Relaxed structures from a DFT study of Al(CH3)2 adsorbed on Al/Ir-terminated IrAl(110)

They can include metastable forms and reference structures, such as a clean host or a free molecule. Learned potentials proposed many of the starting structures, and made any amorphous part.

A slab (Al33C2H6Ir32), relaxed in rev-vdW-DF2 with the first 32 atoms held:
73
Lattice="10.4141 0 0 -3.4714 9.8185 0 0 0 25" pbc="T T F"
Ir 0.868 1.227 6
Al 3.471 1.227 6
Ir 6.075 1.227 6
Al 8.678 1.227 6
Al 0 3.682 6
Ir 2.603 3.682 6
Al 5.207 3.682 6
Ir 7.81 3.682 6
Ir -0.868 6.136 6
Al 1.736 6.136 6
Ir 4.339 6.136 6
Al 6.943 6.136 6
Al -1.736 8.591 6
Ir 0.868 8.591 6
Al 3.471 8.591 6
Ir 6.075 8.591 6
Al 0 0 8.126
Ir 2.603 0 8.126
Al 5.207 0 8.126
Ir 7.81 0 8.126
Ir -0.868 2.455 8.126
Al 1.736 2.455 8.126
Ir 4.339 2.455 8.126
Al 6.943 2.455 8.126
Al -1.736 4.909 8.126
Ir 0.868 4.909 8.126
Al 3.471 4.909 8.126
Ir 6.075 4.909 8.126
Ir -2.603 7.364 8.126
Al 0 7.364 8.126
Ir 2.603 7.364 8.126
Al 5.207 7.364 8.126
Ir 0.877 1.222 10.19
Ir 6.029 1.256 10.238
Ir 2.639 3.655 10.226
Ir 7.794 3.698 10.209
Ir -0.865 6.134 10.199
Ir 4.359 6.124 10.203
Ir 0.867 8.595 10.197
Ir 6.079 8.588 10.197
Al 3.471 1.218 10.308
Al 8.681 1.223 10.272
Al -0.003 3.682 10.262
Al 5.202 3.676 10.325
Al 1.735 6.137 10.274
Al 6.956 6.153 10.265
Al -1.737 8.582 10.263
Al 3.472 8.587 10.264
Ir -0.841 2.453 12.272
Ir 0.87 4.886 12.273
Ir -2.591 7.361 12.281
Ir 2.61 7.375 12.274
Ir -0.889 9.77 12.278
Ir 4.349 9.779 12.272
Al 1.722 2.437 12.427
Al 7.026 2.399 12.401
Ir 6.075 4.912 12.354
Al 3.446 4.96 12.424
Ir 4.362 2.394 12.549
Al -1.731 4.899 12.542
Al 0.016 7.332 12.533
Al 5.215 7.349 12.547
Al 1.741 9.775 12.509
Al 6.93 9.808 12.531
Al 5.545 3.772 14.385
H 2.643 1.899 14.69
C 3.639 2.371 14.666
H 3.465 3.331 15.2
H 4.261 1.726 15.305
C 6.091 3.735 16.261
H 7.052 4.259 16.368
H 6.215 2.705 16.631
H 5.357 4.237 16.91

A slab (Al33C2H6Ir32), relaxed in rev-vdW-DF2 with the first 32 atoms held:
73
Lattice="10.4141 0 0 -3.4714 9.8185 0 0 0 25" pbc="T T F"
Ir 0.868 1.227 6
Al 3.471 1.227 6
Ir 6.075 1.227 6
Al 8.678 1.227 6
Al 0 3.682 6
Ir 2.603 3.682 6
Al 5.207 3.682 6
Ir 7.81 3.682 6
Ir -0.868 6.136 6
Al 1.736 6.136 6
Ir 4.339 6.136 6
Al 6.943 6.136 6
Al -1.736 8.591 6
Ir 0.868 8.591 6
Al 3.471 8.591 6
Ir 6.075 8.591 6
Al 0 0 8.126
Ir 2.603 0 8.126
Al 5.207 0 8.126
Ir 7.81 0 8.126
Ir -0.868 2.455 8.126
Al 1.736 2.455 8.126
Ir 4.339 2.455 8.126
Al 6.943 2.455 8.126
Al -1.736 4.909 8.126
Ir 0.868 4.909 8.126
Al 3.471 4.909 8.126
Ir 6.075 4.909 8.126
Ir -2.603 7.364 8.126
Al 0 7.364 8.126
Ir 2.603 7.364 8.126
Al 5.207 7.364 8.126
Ir 0.86 1.233 10.202
Ir 6.079 1.226 10.198
Ir 2.596 3.688 10.202
Ir 7.818 3.676 10.202
Ir -0.86 6.131 10.202
Ir 4.335 6.137 10.198
Ir 0.87 8.588 10.198
Ir 6.073 8.595 10.198
Al 3.473 1.226 10.271
Al 8.676 1.224 10.265
Al 0 3.682 10.313
Al 5.207 3.682 10.269
Al 1.738 6.14 10.265
Al 6.941 6.138 10.271
Al -1.736 8.591 10.269
Al 3.471 8.591 10.287
Ir 7.827 0.023 12.28
Ir 9.542 2.448 12.343
Ir 4.352 2.455 12.271
Ir 0.873 4.916 12.342
Ir 6.062 4.909 12.271
Ir 2.587 7.341 12.28
Ir -2.607 7.376 12.271
Ir -0.864 9.807 12.271
Al 1.763 2.436 12.488
Al 8.651 4.928 12.487
Al 5.201 7.368 12.504
Al 1.742 9.814 12.504
Al 0.013 0.013 12.554
Al 6.951 2.471 12.554
Al 3.463 4.893 12.554
Al -0.013 7.35 12.554
Al 0.001 3.683 14.509
H 2.146 2.163 15.123
H 8.274 5.209 15.124
C 1.344 2.731 15.623
C -1.341 4.638 15.623
H 0.806 2.018 16.273
H 1.837 3.473 16.275
H 8.578 3.896 16.274
H -0.801 5.348 16.274

A slab (Al33C2H6Ir32), relaxed in rev-vdW-DF2 with the first 32 atoms held:
73
Lattice="10.4141 0 0 -3.4714 9.8185 0 0 0 25" pbc="T T F"
Ir 0.868 1.227 6
Al 3.471 1.227 6
Ir 6.075 1.227 6
Al 8.678 1.227 6
Al 0 3.682 6
Ir 2.603 3.682 6
Al 5.207 3.682 6
Ir 7.81 3.682 6
Ir -0.868 6.136 6
Al 1.736 6.136 6
Ir 4.339 6.136 6
Al 6.943 6.136 6
Al -1.736 8.591 6
Ir 0.868 8.591 6
Al 3.471 8.591 6
Ir 6.075 8.591 6
Al 0 0 8.126
Ir 2.603 0 8.126
Al 5.207 0 8.126
Ir 7.81 0 8.126
Ir -0.868 2.455 8.126
Al 1.736 2.455 8.126
Ir 4.339 2.455 8.126
Al 6.943 2.455 8.126
Al -1.736 4.909 8.126
Ir 0.868 4.909 8.126
Al 3.471 4.909 8.126
Ir 6.075 4.909 8.126
Ir -2.603 7.364 8.126
Al 0 7.364 8.126
Ir 2.603 7.364 8.126
Al 5.207 7.364 8.126
Ir 0.885 1.214 10.207
Ir 6.032 1.259 10.235
Ir 2.648 3.651 10.235
Ir 7.803 3.684 10.194
Ir -0.868 6.136 10.198
Ir 4.343 6.13 10.195
Ir 0.849 8.603 10.207
Ir 6.074 8.591 10.198
Al 3.474 1.23 10.315
Al 8.682 1.228 10.265
Al 0 3.684 10.272
Al 5.212 3.69 10.304
Al 1.736 6.141 10.265
Al 6.949 6.146 10.264
Al -1.749 8.572 10.26
Al 3.473 8.592 10.272
Ir 7.83 0.009 12.273
Ir 9.535 2.454 12.274
Ir 0.869 4.931 12.272
Ir 6.106 4.954 12.273
Ir -2.602 7.367 12.282
Ir 2.606 7.354 12.274
Ir -0.87 9.815 12.341
Al 1.674 2.489 12.426
Al 1.787 9.771 12.427
Al 0.004 0.007 12.545
Al 6.982 2.459 12.462
Al -1.713 4.916 12.531
Al 3.463 4.948 12.464
Al 0.005 7.37 12.545
Al 5.205 7.387 12.531
Ir 4.374 2.506 12.573
Al 3.316 1.018 14.376
C 4.763 3.024 14.705
H 5.403 3.92 14.674
H 5.333 2.276 15.28
H 3.877 3.319 15.289
C 3.114 0.759 16.3
H -0.98 9.69 16.481
H 4.085 0.608 16.797
H 2.629 1.624 16.778

A slab (Al33C2H6Ir32), relaxed in rev-vdW-DF2 with the first 32 atoms held:
73
Lattice="10.4141 0 0 -3.4714 9.8185 0 0 0 25" pbc="T T F"
Ir 0.868 1.227 6
Al 3.471 1.227 6
Ir 6.075 1.227 6
Al 8.678 1.227 6
Al 0 3.682 6
Ir 2.603 3.682 6
Al 5.207 3.682 6
Ir 7.81 3.682 6
Ir -0.868 6.136 6
Al 1.736 6.136 6
Ir 4.339 6.136 6
Al 6.943 6.136 6
Al -1.736 8.591 6
Ir 0.868 8.591 6
Al 3.471 8.591 6
Ir 6.075 8.591 6
Al 0 0 8.126
Ir 2.603 0 8.126
Al 5.207 0 8.126
Ir 7.81 0 8.126
Ir -0.868 2.455 8.126
Al 1.736 2.455 8.126
Ir 4.339 2.455 8.126
Al 6.943 2.455 8.126
Al -1.736 4.909 8.126
Ir 0.868 4.909 8.126
Al 3.471 4.909 8.126
Ir 6.075 4.909 8.126
Ir -2.603 7.364 8.126
Al 0 7.364 8.126
Ir 2.603 7.364 8.126
Al 5.207 7.364 8.126
Ir 0.876 1.222 10.202
Ir 6.071 1.228 10.198
Ir 2.606 3.679 10.198
Ir 7.808 3.685 10.198
Ir -0.876 6.142 10.202
Ir 4.343 6.136 10.198
Ir 0.86 8.597 10.202
Ir 6.082 8.585 10.202
Al 3.474 1.231 10.265
Al 8.676 1.229 10.271
Al 0 3.682 10.269
Al 5.207 3.682 10.287
Al 1.738 6.135 10.271
Al 6.94 6.133 10.265
Al -1.736 8.591 10.313
Al 3.471 8.591 10.269
Ir 2.608 0.007 12.343
Ir 7.798 -0.001 12.271
Ir 4.323 2.432 12.28
Ir -0.872 2.466 12.271
Ir 0.872 4.898 12.271
Ir 6.091 4.932 12.28
Ir 2.616 7.364 12.271
Ir 7.806 7.357 12.343
Al 10.387 0.019 12.486
Al 6.936 2.459 12.504
Al 3.478 4.905 12.504
Al 0.027 7.345 12.488
Al 1.723 2.441 12.554
Al -1.723 4.923 12.554
Al 5.216 7.38 12.554
Al 1.727 9.802 12.555
Al -1.736 8.59 14.51
H 9.992 0.271 15.127
H 0.424 7.09 15.122
C -0.395 7.633 15.622
C -3.073 9.548 15.626
H 0.934 0.467 16.248
H -0.93 6.897 16.247
H 0.077 8.368 16.297
H 6.873 8.813 16.304

A slab (Al33C2H6Ir32), relaxed in rev-vdW-DF2 with the first 32 atoms held:
73
Lattice="10.4141 0 0 -3.4714 9.8185 0 0 0 25" pbc="T T F"
Ir 0.868 1.227 6
Al 3.471 1.227 6
Ir 6.075 1.227 6
Al 8.678 1.227 6
Al 0 3.682 6
Ir 2.603 3.682 6
Al 5.207 3.682 6
Ir 7.81 3.682 6
Ir -0.868 6.136 6
Al 1.736 6.136 6
Ir 4.339 6.136 6
Al 6.943 6.136 6
Al -1.736 8.591 6
Ir 0.868 8.591 6
Al 3.471 8.591 6
Ir 6.075 8.591 6
Al 0 0 8.126
Ir 2.603 0 8.126
Al 5.207 0 8.126
Ir 7.81 0 8.126
Ir -0.868 2.455 8.126
Al 1.736 2.455 8.126
Ir 4.339 2.455 8.126
Al 6.943 2.455 8.126
Al -1.736 4.909 8.126
Ir 0.868 4.909 8.126
Al 3.471 4.909 8.126
Ir 6.075 4.909 8.126
Ir -2.603 7.364 8.126
Al 0 7.364 8.126
Ir 2.603 7.364 8.126
Al 5.207 7.364 8.126
Ir 0.872 1.226 10.198
Ir 6.067 1.233 10.202
Ir 2.611 3.676 10.202
Ir 7.803 3.688 10.202
Ir -0.872 6.137 10.198
Ir 4.347 6.131 10.202
Ir 0.866 8.594 10.198
Ir 6.077 8.588 10.198
Al 3.469 1.224 10.265
Al 8.681 1.226 10.271
Al 0 3.682 10.269
Al 5.207 3.682 10.313
Al 1.734 6.138 10.271
Al 6.945 6.14 10.265
Al -1.736 8.591 10.287
Al 3.471 8.591 10.269
Ir 2.62 0.023 12.28
Ir 4.335 2.448 12.343
Ir -0.855 2.455 12.271
Ir 0.855 4.909 12.271
Ir 6.08 4.916 12.343
Ir 7.794 7.341 12.28
Ir 2.6 7.375 12.271
Ir 4.343 9.806 12.271
Al 6.97 2.435 12.487
Al 3.445 4.928 12.488
Al -0.006 7.368 12.504
Al -3.465 9.814 12.504
Al 5.22 0.013 12.554
Al 1.744 2.471 12.554
Al 8.67 4.893 12.554
Al 5.194 7.35 12.554
Al 5.211 3.679 14.509
H 7.359 2.16 15.117
H 3.065 5.194 15.128
C 6.559 2.729 15.619
C 3.867 4.627 15.627
H 6.024 2.018 16.273
H 7.055 3.474 16.266
H 3.375 3.881 16.276
H 4.403 5.338 16.28
